Relaxed surfaces of Sr4Ru3O10 (Cmce)

Miller indices refer to the conventional cell with roughly a = 28.7 Å, b = 5.5 Å, c = 5.5 Å. A slab's termination, or an adsorbate's site, needn't be the most stable one. Unless it was free, the lattice is the bulk crystal's, which may come from another functional.

A (100) slab (20 O, 6 Ru and 8 Sr atoms, net moment 11.8 μB), relaxed in RPBE:
34
Lattice="5.6008 0 0 0 5.6009 0 0 0 27.6899" pbc="T T F"
O 0 0 7.711
O 2.8 2.8 7.711
Sr 2.8 0 7.908
Sr 0 2.8 7.908
Ru 0 0 9.733
Ru 2.8 2.8 9.733
O 1.664 1.137 9.762
O 4.464 1.664 9.762
O 1.137 3.937 9.762
O 3.937 4.464 9.762
O 0 0 11.83
Sr 2.8 0 11.829
Sr 0 2.8 11.829
O 2.8 2.8 11.83
Ru 0 0 13.845
O 3.934 1.134 13.845
O 1.134 1.667 13.845
Ru 2.8 2.8 13.845
O 4.467 3.934 13.845
O 1.667 4.467 13.845
O 0 0 15.86
Sr 2.8 0 15.861
Sr 0 2.8 15.861
O 2.8 2.8 15.86
O 1.664 1.137 17.928
O 4.464 1.664 17.928
O 1.137 3.937 17.928
O 3.937 4.464 17.928
Ru 0 0 17.957
Ru 2.8 2.8 17.957
Sr 2.8 0 19.781
Sr 0 2.8 19.781
O 0 0 19.979
O 2.8 2.8 19.979

A (100) slab with O added as an adsorbate (21 O, 6 Ru and 8 Sr atoms, net moment 11.8 μB), relaxed in RPBE with the first 24 atoms held:
35
Lattice="5.6008 0 0 0 5.6009 0 0 0 27.6899" pbc="T T F"
O 0 0 6.461
O 2.8 2.8 6.461
Sr 2.8 0 6.658
Sr 0 2.8 6.658
Ru 0 0 8.483
O 1.664 1.137 8.512
O 4.464 1.664 8.512
Ru 2.8 2.8 8.483
O 1.137 3.937 8.512
O 3.937 4.464 8.512
O 0 0 10.58
Sr 2.8 0 10.579
Sr 0 2.8 10.579
O 2.8 2.8 10.58
Ru 0 0 12.595
O 3.934 1.134 12.595
O 1.134 1.667 12.595
Ru 2.8 2.8 12.595
O 4.467 3.934 12.595
O 1.667 4.467 12.595
O 0 0 14.61
Sr 2.8 0 14.611
Sr 0 2.8 14.611
O 2.8 2.8 14.61
O 3.92 4.46 16.605
O 1.67 1.145 16.748
O 4.48 1.657 16.698
Ru 2.822 2.804 16.723
O 1.145 3.93 16.686
Ru 5.6 5.58 16.67
Sr 0.07 2.731 18.626
Sr 2.805 5.581 18.624
O 2.878 2.869 18.688
O 5.383 5.367 18.722
O 0.618 0.54 19.709

A (100) slab with CO added as an adsorbate (1 C, 21 O, 6 Ru and 8 Sr atoms, net moment 11.8 μB), relaxed in RPBE with the first 24 atoms held:
36
Lattice="5.6008 0 0 0 5.6009 0 0 0 27.6899" pbc="T T F"
O 0 0 6.461
O 2.8 2.8 6.461
Sr 2.8 0 6.658
Sr 0 2.8 6.658
Ru 0 0 8.483
O 1.664 1.137 8.512
O 4.464 1.664 8.512
Ru 2.8 2.8 8.483
O 1.137 3.937 8.512
O 3.937 4.464 8.512
O 0 0 10.58
Sr 2.8 0 10.579
Sr 0 2.8 10.579
O 2.8 2.8 10.58
Ru 0 0 12.595
O 3.934 1.134 12.595
O 1.134 1.667 12.595
Ru 2.8 2.8 12.595
O 4.467 3.934 12.595
O 1.667 4.467 12.595
O 0 0 14.61
Sr 2.8 0 14.611
Sr 0 2.8 14.611
O 2.8 2.8 14.61
O 1.661 1.141 16.695
O 4.464 1.66 16.685
Ru 2.804 2.8 16.706
O 1.14 3.938 16.664
O 3.946 4.459 16.661
Ru 0.002 5.599 16.709
Sr 0.01 2.807 18.527
Sr 2.807 5.577 18.561
O 2.802 2.849 18.731
O 5.597 5.579 18.716
C 2.796 1.471 21.236
O 2.772 2.315 22.009

A (100) slab with N added as an adsorbate (1 N, 20 O, 6 Ru and 8 Sr atoms, net moment 10.7 μB), relaxed in RPBE with the first 24 atoms held:
35
Lattice="5.6008 0 0 0 5.6009 0 0 0 27.6899" pbc="T T F"
O 0 0 6.461
O 2.8 2.8 6.461
Sr 2.8 0 6.658
Sr 0 2.8 6.658
Ru 0 0 8.483
O 1.664 1.137 8.512
O 4.464 1.664 8.512
Ru 2.8 2.8 8.483
O 1.137 3.937 8.512
O 3.937 4.464 8.512
O 0 0 10.58
Sr 2.8 0 10.579
Sr 0 2.8 10.579
O 2.8 2.8 10.58
Ru 0 0 12.595
O 3.934 1.134 12.595
O 1.134 1.667 12.595
Ru 2.8 2.8 12.595
O 4.467 3.934 12.595
O 1.667 4.467 12.595
O 0 0 14.61
Sr 2.8 0 14.611
Sr 0 2.8 14.611
O 2.8 2.8 14.61
O 3.919 4.468 16.637
Ru 2.822 2.809 16.736
O 1.146 3.929 16.681
Ru 5.592 5.575 16.682
O 1.651 1.15 16.812
O 4.468 1.654 16.752
Sr 0.146 2.728 18.615
Sr 2.837 5.6 18.628
O 2.846 2.889 18.714
O 5.411 5.33 18.803
N 0.469 0.379 19.786
